Relaxed structures from a DFT study of these cases:
- Al on Si's site with added H near the interface of nitrided SiO2 on the polar faces of 4H-SiC
- Al on Si's site near the interface of nitrided SiO2 on the polar faces of 4H-SiC

They can include metastable forms and reference structures, such as a clean host or a free molecule. Learned potentials proposed many of the starting structures, and made any amorphous part.

A periodic cell (C83H4N13O62Si122, net moment 1 μB), relaxed in HSE06:
284
Lattice="11.0972 0 0 -0.4268 11.089 0 -0.4669 -0.38 26.8402" pbc="T T T"
C 7.99 0.697 0.547
C 2.033 2.058 0.718
C 3.292 7.286 0.692
C 0.209 7.941 0.679
C 10.133 2.937 0.805
C 6.339 6.514 0.754
N 5.007 1.373 0.933
C 1.22 5.057 0.867
N 8.375 8.783 0.894
N 5.405 9.56 0.873
N 2.453 10.244 0.948
N 10.546 10.966 0.903
N 7.097 3.605 0.982
N 4.197 4.282 0.984
N 9.251 5.822 1.014
Si 9.732 1.13 1.311
Si 5.028 7.85 1.294
Si 1.997 8.544 1.331
Si 10.048 9.283 1.296
Si 7.103 10.002 1.257
Si 1.58 0.32 1.362
Si 6.682 1.899 1.356
Si 3.763 2.587 1.37
Si 0.769 3.332 1.426
Si 8.778 4.135 1.437
Si 5.845 4.774 1.445
Si 2.949 5.513 1.433
Si 8.048 7.073 1.407
Si 4.141 10.752 1.369
Si -0.156 6.246 1.469
C 1.582 0.375 3.247
C 9.683 1.132 3.21
C 6.708 1.852 3.243
C 4.995 7.769 3.206
C 1.998 8.488 3.222
C 10.128 9.232 3.205
C 7.125 10.024 3.179
C 3.716 2.59 3.261
C 0.75 3.335 3.288
C 8.834 4.088 3.3
C 5.858 4.825 3.309
C 2.886 5.561 3.3
C -0.115 6.282 3.317
C 7.977 7.053 3.278
C 4.145 10.727 3.251
Si 8.833 10.48 3.83
Si 6.278 0.136 3.879
Si 3.295 0.867 3.884
Si 0.303 1.607 3.87
Si 8.403 2.355 3.88
Si 5.428 3.086 3.901
Si 2.456 3.826 3.914
Si 10.55 4.557 3.922
Si 7.558 5.326 3.924
Si 4.586 6.06 3.91
Si 1.594 6.783 3.909
Si 9.69 7.528 3.896
Si 6.7 8.295 3.861
Si 3.711 9.001 3.865
Si 0.729 9.729 3.858
C 0.742 9.718 5.745
C 8.819 10.471 5.724
C 6.275 0.134 5.781
C 3.303 0.872 5.768
C 0.304 1.62 5.752
C 8.401 2.358 5.761
C 5.432 3.091 5.79
C 2.45 3.831 5.798
C 10.55 4.565 5.802
C 7.557 5.323 5.804
C 4.582 6.06 5.797
C 1.59 6.785 5.799
C 9.687 7.522 5.772
C 6.695 8.278 5.77
C 3.714 8.999 5.774
Si 1.585 0.365 6.349
Si 9.684 1.11 6.34
Si 6.707 1.857 6.411
Si 3.728 2.594 6.407
Si 0.738 3.333 6.401
Si 8.833 4.081 6.4
Si 5.854 4.82 6.42
Si 2.878 5.559 6.414
Si -0.128 6.302 6.404
Si 7.982 7.048 6.413
Si 4.997 7.78 6.417
Si 2.011 8.508 6.415
Si 10.118 9.254 6.361
Si 7.127 9.995 6.398
Si 4.141 10.726 6.409
C 1.635 0.372 8.242
C 9.64 1.144 8.231
Si -0.135 -0.117 8.257
C 6.704 1.859 8.305
C 3.732 2.599 8.29
C 0.737 3.327 8.291
C 8.828 4.088 8.276
C 5.849 4.818 8.31
C 2.879 5.559 8.295
C -0.131 6.303 8.285
C 7.98 7.042 8.31
C 4.994 7.776 8.31
C 2.004 8.511 8.322
C 10.104 9.195 8.27
C 7.131 9.993 8.301
C 4.141 10.723 8.312
Si 7.982 0.628 8.934
Si 4.997 1.363 8.937
Si 2.037 2.072 8.891
Si 10.092 2.839 8.864
Si 7.133 3.589 8.932
Si 4.146 4.323 8.945
Si 1.165 5.089 8.887
Si 9.269 5.803 8.928
Si 6.273 6.543 8.941
Si 8.411 8.767 8.941
Si 5.423 9.493 8.945
Si 3.289 7.277 8.955
Si 0.294 8.014 8.952
Si 2.431 10.233 8.961
H 0.12 -0.068 10.045
C 10.09 2.828 10.715
C 8 0.632 10.835
C 4.999 1.363 10.836
C 2.05 2.055 10.758
C 7.142 3.595 10.828
C 1.168 5.101 10.751
C 9.275 5.798 10.832
C 6.28 6.544 10.838
C 8.426 8.781 10.839
C 5.421 9.483 10.848
C 4.151 4.326 10.856
C 3.282 7.269 10.863
C 0.282 8.017 10.865
C 2.424 10.232 10.881
C -0.083 -0.093 11.11
Si 0.737 3.326 11.148
Si 6.706 1.873 11.443
Si 8.869 4.061 11.437
Si 7.995 7.045 11.437
Si 9.699 1.164 11.489
Si 3.712 2.598 11.465
Si 5.87 4.82 11.476
Si 2.848 5.538 11.488
Si -0.117 6.27 11.489
Si 4.99 7.75 11.492
Si 1.988 8.494 11.494
Si 10.12 9.249 11.534
Si 7.127 9.999 11.459
Si 4.148 10.725 11.468
Si 1.64 0.407 11.607
C 0.737 3.318 12.873
C 6.689 1.885 13.314
C 8.004 7.057 13.303
C 7.116 10.009 13.347
C 9.723 1.181 13.378
C 3.694 2.61 13.378
C 8.907 4.049 13.357
C 5.91 4.831 13.391
C 2.828 5.5 13.425
C -0.125 6.247 13.444
C 4.972 7.719 13.414
C 1.969 8.481 13.38
C 10.113 9.297 13.43
C 4.143 10.711 13.363
C 1.616 0.421 13.561
Si 0.364 1.844 13.921
Si 8.405 2.365 13.948
Si 2.216 3.735 13.884
Si -0.368 4.38 13.896
Si 7.668 5.33 13.923
Si 3.688 8.979 13.934
Si 6.263 0.162 13.952
Si 3.353 0.892 14.039
Si 5.427 3.129 13.992
Si 9.679 7.57 13.979
Si 6.703 8.262 13.969
Si 8.805 10.552 13.967
Si 4.556 5.959 14.052
Si 1.57 6.726 14.086
Si 0.725 9.735 14.097
C 0.742 3.312 15.188
H 6.716 8.256 15.449
O 7.963 5.447 15.536
O 8.382 2.204 15.586
O 3.488 8.929 15.556
O 8.552 10.741 15.598
N 6.311 0.416 15.693
O 3.663 0.977 15.655
O 4.553 5.672 15.692
N 9.511 7.758 15.688
N 5.388 3.11 15.752
N 0.744 9.41 15.836
N 1.635 6.781 15.865
Si 7.927 0.761 16.203
Si 5.08 1.477 16.303
H 0.729 3.292 16.275
Si 2.138 8.419 16.297
Si 8.995 6.301 16.441
Si 5.016 4.497 16.733
O 10.366 5.428 16.706
Si -0.611 8.756 16.712
Si 0.616 6.241 17.182
O 6.122 5.175 17.715
O 0.039 7.665 17.733
O 7.916 0.87 17.78
O 3.924 3.928 17.833
O 8.231 6.748 17.761
O 2.599 8.407 17.822
O 9.785 9.678 17.838
O 4.934 1.53 17.918
Si 6.882 6.338 18.532
O 1.163 5.64 18.609
O 5.973 7.668 18.7
O 0.291 0.647 18.824
Si 4.007 2.587 18.755
O 2.531 1.969 18.952
Si 10.022 10.469 19.221
Si 7.627 0.374 19.277
O 6.037 10.33 19.32
Si 2.474 8.841 19.357
O 2.075 10.406 19.373
Si 1.733 0.729 19.563
Si 5.542 8.831 19.742
O 9.01 -0.253 19.779
O 7.443 5.795 19.938
Si 0.686 6.364 20.024
O 3.953 8.767 19.986
O 7.415 1.715 20.145
O 10.147 6.196 20.121
O 1.436 7.823 20.087
O 4.619 2.801 20.224
O -0.37 9.819 20.566
Si 8.81 5.502 20.752
O 8.928 3.874 20.859
O 6.225 8.453 21.147
O 1.429 0.867 21.161
Si 7.918 2.696 21.341
O 1.193 5.652 21.392
Si 5.128 2.609 21.742
Si 0.217 10.686 21.828
O 6.548 3.375 21.895
O 5.438 1.071 22.163
O 8.576 6.112 22.22
O 7.625 10.408 22.161
O 8.644 1.828 22.501
Si 6.623 9.201 22.504
O 10.536 0.064 22.77
O 3.991 3.115 22.753
O 1.267 9.923 22.797
Si 8.979 0.325 23.003
Si 1.294 5.772 22.995
O 5.339 9.814 23.259
O 2.338 6.914 23.449
O 7.35 8.146 23.439
Si 5.294 0.235 23.54
O 1.841 4.364 23.532
Si 7.738 6.595 23.49
O 6.406 5.696 23.677
O -0.092 6.107 23.742
O 3.736 0.209 23.88
Si 3.19 3.659 24.032
Si 2.041 10.358 24.159
O 8.627 0.009 24.568
O 4.586 7.313 24.666
O 6.151 0.867 24.78
O 4.201 4.679 24.772
Si 5.294 5.862 24.826
O 8.645 6.527 24.805
Si 2.993 7.52 24.786
O 2.561 9.049 24.923
O 1.518 0.137 25.125
O 2.651 2.537 25.065
Si 10.131 6.042 25.1
O -0.044 2.163 25.218
O 8.282 2.359 25.355
Si 7.61 0.861 25.515
O 9.983 4.465 25.475
Si 1.432 1.655 25.683
Si 9.742 2.907 25.829
O 2.554 6.708 26.128
O -0.289 7.134 26.128
O 6.104 5.876 26.215
H 0.797 4.686 26.618

A periodic cell (C83H4N13O62Si122, charge -1), relaxed in HSE06:
284
Lattice="11.0972 0 0 -0.4268 11.089 0 -0.4669 -0.38 26.8402" pbc="T T T"
C 7.99 0.7 0.558
C 2.033 2.061 0.728
C 3.29 7.291 0.705
C 0.206 7.943 0.692
C 10.132 2.939 0.817
C 6.337 6.517 0.764
N 5.009 1.377 0.942
C 1.217 5.058 0.878
N 8.374 8.784 0.905
N 5.407 9.563 0.884
N 10.546 10.969 0.913
N 7.098 3.607 0.991
N 4.197 4.284 0.989
N 9.248 5.822 1.022
N 2.452 10.248 0.956
Si 9.732 1.132 1.329
Si 5.028 7.853 1.309
Si 10.047 9.286 1.317
Si 7.104 10.004 1.278
Si 1.579 0.322 1.38
Si 6.684 1.902 1.374
Si 3.764 2.589 1.386
Si 0.768 3.333 1.445
Si 2.948 5.515 1.444
Si 8.047 7.075 1.423
Si 1.993 8.549 1.35
Si 4.141 10.757 1.384
Si 8.777 4.135 1.457
Si 5.844 4.776 1.458
Si -0.16 6.247 1.484
C 9.683 1.134 3.221
C 4.995 7.772 3.212
C 1.993 8.495 3.238
C 10.126 9.237 3.219
C 7.128 10.029 3.196
C 1.579 0.379 3.26
C 6.713 1.854 3.257
C 3.716 2.591 3.271
C 0.748 3.334 3.304
C 8.833 4.087 3.316
C 5.858 4.827 3.316
C 2.885 5.562 3.304
C -0.119 6.285 3.325
C 7.978 7.055 3.289
C 4.144 10.732 3.259
Si 6.275 0.139 3.897
Si 3.291 0.868 3.904
Si 0.298 1.605 3.897
Si 8.409 2.35 3.909
Si 5.429 3.088 3.915
Si 2.455 3.828 3.928
Si 10.55 4.562 3.941
Si 7.558 5.327 3.938
Si 4.584 6.062 3.921
Si 1.59 6.783 3.919
Si 9.69 7.534 3.916
Si 6.701 8.297 3.876
Si 3.713 9.006 3.877
Si 0.723 9.737 3.888
Si 8.837 10.488 3.858
C 8.831 10.483 5.75
C 6.271 0.136 5.791
C 3.295 0.873 5.784
C 0.296 1.611 5.775
C 8.415 2.348 5.795
C 5.435 3.092 5.796
C 2.449 3.831 5.804
C 10.551 4.573 5.813
C 7.558 5.322 5.812
C 4.582 6.061 5.801
C 1.588 6.784 5.795
C 9.687 7.531 5.789
C 6.697 8.281 5.777
C 3.717 9.003 5.769
C 0.727 9.734 5.776
Si 1.583 0.38 6.392
Si 9.695 1.103 6.416
Si 6.709 1.856 6.428
Si 3.73 2.596 6.419
Si 0.734 3.336 6.419
Si 8.837 4.082 6.418
Si 5.854 4.822 6.43
Si 2.875 5.561 6.423
Si -0.125 6.312 6.434
Si 7.982 7.049 6.426
Si 4.996 7.785 6.425
Si 2.017 8.504 6.417
Si 10.105 9.255 6.405
Si 7.127 10 6.415
Si 4.133 10.725 6.436
C 1.594 0.415 8.238
C 9.709 1.086 8.287
C 6.706 1.858 8.313
C 3.741 2.605 8.293
C 0.736 3.351 8.296
C 8.832 4.09 8.286
C 5.851 4.819 8.314
C 2.883 5.552 8.298
C -0.124 6.344 8.302
C 7.979 7.038 8.315
C 5.003 7.773 8.313
C 2.05 8.47 8.275
C 10.062 9.249 8.26
C 7.112 9.996 8.305
C 4.107 10.717 8.325
Si 8.002 0.627 8.93
Si 4.989 1.347 8.937
Si 2.037 2.089 8.876
Si 10.096 2.823 8.863
Si 7.135 3.59 8.934
Si 4.147 4.322 8.947
Si 1.155 5.117 8.888
Si 9.287 5.815 8.93
Si 6.277 6.544 8.942
Si 3.297 7.271 8.943
Si 8.4 8.772 8.926
Si 5.4 9.504 8.943
Si 0.32 8.135 8.977
Si 2.321 10.203 8.981
Si -0.471 10.911 8.96
H 0.725 9.739 9.568
C 2.047 2.069 10.742
C 10.084 2.839 10.715
C 7.986 0.636 10.832
C 4.993 1.367 10.836
C 7.138 3.598 10.83
C 1.166 5.107 10.752
C 9.271 5.802 10.835
C 6.277 6.545 10.839
C 8.414 8.781 10.828
C 5.415 9.484 10.848
C -0.124 -0.081 10.868
C 4.149 4.328 10.857
C 3.282 7.269 10.858
C 0.275 8.001 10.891
C 2.442 10.233 10.897
Si 0.733 3.334 11.136
Si 9.704 1.152 11.44
Si 6.699 1.873 11.434
Si 8.866 4.067 11.43
Si 7.994 7.051 11.428
Si 7.121 10.001 11.446
Si 1.589 0.394 11.505
Si 3.703 2.598 11.454
Si 5.866 4.823 11.472
Si 2.845 5.542 11.482
Si -0.122 6.271 11.492
Si 4.985 7.753 11.485
Si 1.984 8.496 11.491
Si 10.12 9.284 11.478
Si 4.146 10.727 11.467
C 0.734 3.327 12.863
C 9.722 1.179 13.344
C 6.683 1.887 13.309
C 8.001 7.062 13.298
C 7.111 10.013 13.339
C 3.687 2.613 13.369
C 8.903 4.052 13.353
C 5.907 4.833 13.391
C 2.825 5.501 13.426
C 4.97 7.722 13.413
C 1.97 8.481 13.383
C 10.11 9.314 13.395
C 4.142 10.713 13.363
C 1.591 0.42 13.501
C -0.131 6.246 13.452
Si 6.257 0.164 13.942
Si 0.357 1.841 13.89
Si 8.405 2.363 13.923
Si 2.21 3.735 13.876
Si -0.373 4.38 13.891
Si 7.667 5.335 13.915
Si 3.686 8.983 13.93
Si 8.803 10.559 13.943
Si 3.335 0.89 14.004
Si 5.42 3.129 13.981
Si 4.552 5.963 14.046
Si 9.679 7.583 13.953
Si 6.701 8.267 13.96
Si 1.565 6.729 14.079
Si 0.718 9.744 14.065
C 0.734 3.301 15.178
H 6.716 8.261 15.442
O 7.959 5.459 15.533
O 3.64 0.976 15.631
O 8.383 2.203 15.566
O 3.492 8.934 15.557
O 8.548 10.747 15.581
N 6.301 0.419 15.689
N 5.373 3.109 15.748
O 4.552 5.679 15.693
N 9.511 7.777 15.671
N 0.74 9.426 15.817
N 1.629 6.792 15.865
Si 7.921 0.765 16.182
Si 5.058 1.472 16.282
H 0.719 3.276 16.266
Si 2.131 8.434 16.279
Si 8.99 6.323 16.425
Si 5.012 4.498 16.724
O 10.356 5.446 16.711
Si -0.612 8.774 16.692
Si 0.608 6.26 17.176
O 6.12 5.175 17.712
O 8.221 6.771 17.747
O 0.028 7.684 17.727
O 7.918 0.875 17.765
O 3.926 3.935 17.838
O 2.581 8.43 17.813
O 9.789 9.698 17.827
O 4.906 1.522 17.902
Si 6.878 6.346 18.517
O 1.153 5.66 18.609
Si 3.998 2.587 18.744
O 5.96 7.67 18.7
O 0.273 0.669 18.835
O 2.515 1.988 18.953
Si 10.014 10.478 19.214
Si 7.621 0.377 19.257
Si 2.46 8.858 19.344
O 6.026 10.337 19.305
O 2.061 10.424 19.372
Si 1.719 0.747 19.563
Si 5.53 8.84 19.732
O 8.995 -0.261 19.771
O 7.441 5.808 19.927
Si 0.678 6.382 20.02
O 3.941 8.783 19.975
O 7.411 1.716 20.134
O 10.14 6.209 20.124
O 1.426 7.842 20.085
O 4.611 2.783 20.22
O -0.379 9.835 20.565
Si 8.803 5.507 20.745
O 8.92 3.878 20.845
O 6.208 8.469 21.142
O 1.422 0.882 21.164
Si 7.911 2.699 21.328
O 1.185 5.674 21.393
Si 5.123 2.608 21.737
Si 0.21 10.7 21.828
O 6.541 3.38 21.879
O 5.443 1.075 22.17
O 8.566 6.101 22.219
O 7.623 10.411 22.161
O 8.633 1.834 22.494
Si 6.617 9.206 22.501
O 10.528 0.077 22.771
O 3.99 3.117 22.752
O 1.26 9.937 22.797
Si 8.97 0.334 23.006
Si 1.288 5.781 22.997
O 5.341 9.82 23.267
O 7.345 8.143 23.425
Si 5.295 0.241 23.549
O 1.841 4.369 23.518
Si 7.733 6.592 23.49
O 2.33 6.921 23.458
O 6.401 5.697 23.684
O -0.097 6.107 23.75
O 3.735 0.216 23.878
Si 3.185 3.663 24.031
Si 2.037 10.368 24.16
O 8.618 0.015 24.568
O 4.581 7.317 24.662
O 6.149 0.872 24.789
O 4.194 4.685 24.769
Si 5.289 5.867 24.834
O 8.643 6.533 24.802
Si 2.988 7.527 24.794
O 2.56 9.059 24.919
O 1.516 0.147 25.126
O 2.643 2.544 25.063
Si 10.126 6.046 25.112
O -0.046 2.17 25.228
O 8.283 2.359 25.362
Si 7.608 0.863 25.53
O 9.976 4.468 25.48
Si 1.43 1.662 25.697
Si 9.739 2.91 25.847
O 2.552 6.721 26.136
O -0.297 7.14 26.136
O 6.096 5.883 26.22
H 0.792 4.683 26.629

A periodic cell (C83H4N13O62Si122, charge -1), relaxed in HSE06:
284
Lattice="11.0972 0 0 -0.4268 11.089 0 -0.4669 -0.38 26.8402" pbc="T T T"
C 7.991 0.7 0.563
C 2.034 2.062 0.727
C 3.29 7.292 0.703
C 0.206 7.943 0.694
C 10.133 2.938 0.822
C 6.339 6.516 0.759
N 5.01 1.379 0.942
C 1.216 5.059 0.886
N 8.371 8.784 0.902
N 5.407 9.565 0.884
N 10.545 10.969 0.913
N 7.099 3.607 0.993
N 4.197 4.29 0.986
N 9.251 5.822 1.028
N 2.451 10.249 0.954
Si 9.734 1.131 1.336
Si 5.031 7.852 1.302
Si 10.043 9.286 1.314
Si 7.102 10.004 1.282
Si 1.579 0.323 1.381
Si 6.683 1.902 1.378
Si 3.765 2.594 1.383
Si 2.948 5.519 1.448
Si 8.048 7.075 1.423
Si 1.993 8.55 1.351
Si 4.141 10.758 1.387
Si 0.769 3.332 1.451
Si 8.778 4.135 1.46
Si 5.845 4.778 1.456
Si -0.158 6.25 1.493
C 9.686 1.132 3.231
C 5 7.767 3.2
C 1.993 8.498 3.236
C 10.12 9.236 3.211
C 7.127 10.029 3.201
C 1.579 0.379 3.259
C 6.712 1.853 3.26
C 3.716 2.598 3.263
C 0.749 3.332 3.31
C 8.835 4.086 3.319
C 5.859 4.828 3.316
C 2.884 5.568 3.31
C -0.116 6.288 3.337
C 7.98 7.054 3.292
C 4.142 10.733 3.261
Si 6.271 0.137 3.908
Si 3.289 0.878 3.9
Si 0.305 1.6 3.913
Si 8.409 2.349 3.909
Si 5.428 3.088 3.913
Si 2.457 3.833 3.929
Si 10.552 4.561 3.942
Si 7.559 5.327 3.938
Si 4.586 6.063 3.92
Si 1.595 6.795 3.938
Si 9.691 7.538 3.92
Si 6.699 8.296 3.875
Si 3.717 8.999 3.869
Si 0.714 9.737 3.88
Si 8.836 10.484 3.862
C 3.746 8.97 5.742
C 0.685 9.727 5.747
C 6.254 0.13 5.799
C 3.297 0.913 5.766
C 0.312 1.596 5.795
C 8.412 2.347 5.796
C 5.437 3.095 5.798
C 2.449 3.844 5.808
C 10.553 4.57 5.816
C 7.56 5.322 5.814
C 4.586 6.056 5.803
C 1.595 6.816 5.817
C 9.686 7.533 5.802
C 6.702 8.278 5.779
C 8.826 10.478 5.763
Si 1.628 0.323 6.429
Si 9.7 1.106 6.397
Si 6.7 1.846 6.42
Si 3.729 2.606 6.411
Si 0.739 3.325 6.413
Si 8.837 4.081 6.411
Si 5.854 4.82 6.427
Si 2.871 5.579 6.42
Si -0.114 6.313 6.415
Si 7.982 7.048 6.423
Si 5 7.778 6.415
Si 10.111 9.257 6.41
Si 7.115 10.003 6.41
Si 4.067 10.704 6.446
Si 2.03 8.595 6.458
H 2.442 10.215 7.056
C 1.551 0.395 8.313
C 9.682 1.105 8.278
C 6.707 1.867 8.312
C 3.734 2.6 8.294
C 0.735 3.344 8.298
C 8.827 4.089 8.284
C 5.849 4.821 8.316
C 2.882 5.556 8.301
C -0.139 6.307 8.293
C 7.981 7.044 8.317
C 4.992 7.777 8.314
C 10.122 9.26 8.31
C 7.132 9.991 8.306
C 4.182 10.737 8.348
C 1.995 8.466 8.363
Si -0.124 -0.1 8.94
Si 7.983 0.629 8.931
Si 5.004 1.366 8.945
Si 2.03 2.084 8.892
Si 10.093 2.837 8.863
Si 7.133 3.592 8.933
Si 4.144 4.322 8.946
Si 1.164 5.1 8.887
Si 9.268 5.803 8.93
Si 6.271 6.548 8.943
Si 8.417 8.773 8.937
Si 2.43 10.232 8.878
Si 3.286 7.27 8.965
Si 0.291 8.014 8.959
Si 5.428 9.496 8.953
C 10.085 2.835 10.715
C -0.115 -0.098 10.847
C 7.986 0.634 10.832
C 4.992 1.371 10.842
C 2.048 2.073 10.754
C 7.139 3.598 10.831
C 1.166 5.111 10.752
C 9.271 5.801 10.835
C 6.276 6.544 10.842
C 8.413 8.78 10.835
C 2.422 10.229 10.849
C 4.148 4.329 10.859
C 3.284 7.268 10.873
C 0.273 8.017 10.87
C 5.416 9.479 10.855
Si 0.733 3.336 11.14
Si 9.707 1.143 11.433
Si 6.698 1.873 11.437
Si 8.866 4.064 11.432
Si 7.991 7.048 11.431
Si 4.129 10.723 11.447
Si 1.596 0.389 11.486
Si 3.704 2.602 11.461
Si 5.865 4.822 11.474
Si 2.845 5.542 11.489
Si -0.121 6.278 11.486
Si 4.987 7.75 11.494
Si 1.986 8.504 11.474
Si 10.116 9.282 11.475
Si 7.118 9.999 11.451
C 0.732 3.331 12.865
C 9.725 1.174 13.334
C 6.683 1.887 13.31
C 7.999 7.06 13.299
C 7.109 10.012 13.34
C 4.134 10.713 13.348
C 3.686 2.615 13.373
C 8.902 4.051 13.354
C 5.905 4.833 13.394
C 2.823 5.502 13.43
C -0.13 6.252 13.444
C 4.969 7.721 13.419
C 1.965 8.485 13.37
C 10.109 9.315 13.388
C 1.59 0.419 13.489
Si 6.251 0.162 13.936
Si 0.358 1.841 13.884
Si 8.406 2.36 13.919
Si 2.208 3.736 13.881
Si -0.374 4.382 13.891
Si 7.665 5.333 13.917
Si 3.681 8.984 13.922
Si 8.801 10.557 13.94
Si 3.332 0.889 13.997
Si 5.42 3.129 13.984
Si 9.678 7.584 13.95
Si 6.699 8.266 13.965
Si 4.551 5.962 14.052
Si 1.565 6.734 14.075
Si 0.717 9.747 14.059
C 0.731 3.3 15.178
H 6.719 8.262 15.446
O 7.961 5.457 15.533
O 3.485 8.941 15.548
O 3.638 0.972 15.625
O 8.386 2.195 15.561
O 8.548 10.743 15.578
N 6.297 0.414 15.683
O 4.55 5.675 15.696
N 9.509 7.778 15.667
N 5.374 3.105 15.75
N 0.735 9.431 15.81
N 1.629 6.8 15.861
Si 7.918 0.76 16.179
Si 5.054 1.468 16.281
H 0.714 3.271 16.266
Si 2.127 8.442 16.276
Si 8.992 6.324 16.423
Si 5.014 4.494 16.727
O 10.36 5.449 16.705
Si -0.615 8.778 16.689
Si 0.61 6.265 17.173
O 6.124 5.175 17.709
O 8.224 6.771 17.745
O 0.028 7.689 17.722
O 7.911 0.871 17.761
O 3.93 3.932 17.841
O 2.577 8.445 17.809
O 9.784 9.698 17.824
O 4.9 1.515 17.9
Si 6.881 6.346 18.516
O 1.156 5.665 18.605
Si 3.999 2.583 18.747
O 5.965 7.671 18.697
O 0.279 0.664 18.827
O 2.514 1.991 18.957
Si 10.015 10.479 19.212
Si 7.622 0.379 19.257
Si 2.462 8.862 19.345
O 6.03 10.336 19.308
O 2.068 10.428 19.384
Si 1.719 0.748 19.567
Si 5.533 8.839 19.733
O 8.999 -0.253 19.769
O 7.444 5.806 19.925
Si 0.68 6.383 20.019
O 3.943 8.778 19.971
O 7.413 1.72 20.129
O 10.141 6.209 20.118
O 1.428 7.844 20.08
O 4.617 2.776 20.219
O -0.378 9.834 20.562
Si 8.806 5.507 20.744
O 8.923 3.879 20.845
O 6.208 8.466 21.143
O 1.411 0.886 21.164
Si 7.914 2.699 21.327
O 1.185 5.676 21.392
Si 5.127 2.604 21.739
Si 0.207 10.699 21.828
O 6.543 3.38 21.879
O 5.45 1.072 22.172
O 8.569 6.105 22.216
O 7.619 10.412 22.157
O 8.636 1.832 22.491
Si 6.617 9.205 22.501
O 3.99 3.113 22.749
O 10.524 0.069 22.772
O 1.262 9.938 22.794
Si 8.967 0.332 23.006
Si 1.289 5.781 22.998
O 5.341 9.817 23.267
O 7.352 8.145 23.424
O 1.844 4.367 23.513
Si 7.736 6.593 23.49
O 2.332 6.92 23.456
Si 5.296 0.239 23.552
O 6.402 5.7 23.678
O -0.095 6.104 23.752
O 3.735 0.216 23.873
Si 3.187 3.661 24.029
Si 2.038 10.369 24.158
O 8.613 0.012 24.566
O 4.582 7.315 24.663
O 6.149 0.87 24.792
O 4.198 4.683 24.763
Si 5.292 5.865 24.832
O 8.645 6.531 24.801
Si 2.989 7.525 24.794
O 2.562 9.058 24.914
O 1.516 0.147 25.122
O 2.643 2.544 25.061
Si 10.128 6.043 25.115
O -0.047 2.168 25.228
O 8.285 2.356 25.363
Si 7.608 0.861 25.535
O 9.976 4.465 25.482
Si 1.429 1.662 25.697
Si 9.74 2.908 25.851
O 2.55 6.72 26.134
O -0.296 7.137 26.138
O 6.103 5.877 26.216
H 0.788 4.684 26.637
